Relaxed structures: CdBr2 on In2Se3-oct

In the stack, the two sheets are strained by up to about 3% to share a cell.

The stack (Br14Cd7In14Se21), relaxed in r2SCAN+rVV10:
56
Lattice="10.6057 0 0 -5.3028 9.1848 0 0 0 27.4718" pbc="T T F"
Se 0.001 0 6.988
Se 6.819 1.312 6.987
Se 3.031 2.624 6.987
Se -0.757 3.936 6.987
Se 6.061 5.249 6.987
Se 2.273 6.561 6.987
Se -1.515 7.872 6.987
In 4.546 0.875 8.238
In 0.758 2.187 8.238
In 7.576 3.499 8.238
In 3.788 4.811 8.238
In 0.001 6.123 8.238
In -3.787 7.435 8.238
In 3.031 8.747 8.238
Se 4.546 0.875 10.747
Se 0.758 2.187 10.748
Se 7.576 3.499 10.747
Se 3.788 4.811 10.747
Se 0.001 6.123 10.747
Se -3.787 7.435 10.748
Se 3.031 8.747 10.748
In 2.273 0.436 12.434
In 9.094 1.75 12.433
In 5.302 3.062 12.431
In 1.515 4.375 12.434
In -2.272 5.686 12.433
In 4.545 6.999 12.434
In 0.758 8.308 12.432
Se 6.823 1.315 13.745
Se 0.002 0.001 13.763
Se 3.029 2.618 13.754
Se -0.758 3.94 13.761
Se 6.055 5.25 13.754
Se 2.274 6.56 13.762
Se -1.512 7.871 13.76
Br 6.365 1.042 17.343
Br -0.447 2.352 17.325
Br 3.343 3.677 17.333
Br 7.136 4.979 17.333
Br 0.308 6.293 17.322
Br 4.098 7.604 17.323
Br -2.724 8.921 17.325
Cd 0.308 0.17 18.888
Cd 4.095 1.482 18.891
Cd 7.884 2.795 18.892
Cd 1.065 4.107 18.89
Cd 4.852 5.419 18.89
Cd -1.964 6.731 18.889
Cd 1.823 8.042 18.89
Br 8.643 0.607 20.463
Br 1.825 1.92 20.463
Br 5.613 3.232 20.464
Br -1.204 4.543 20.464
Br 2.581 5.857 20.464
Br 6.37 7.168 20.463
Br -0.449 8.478 20.464
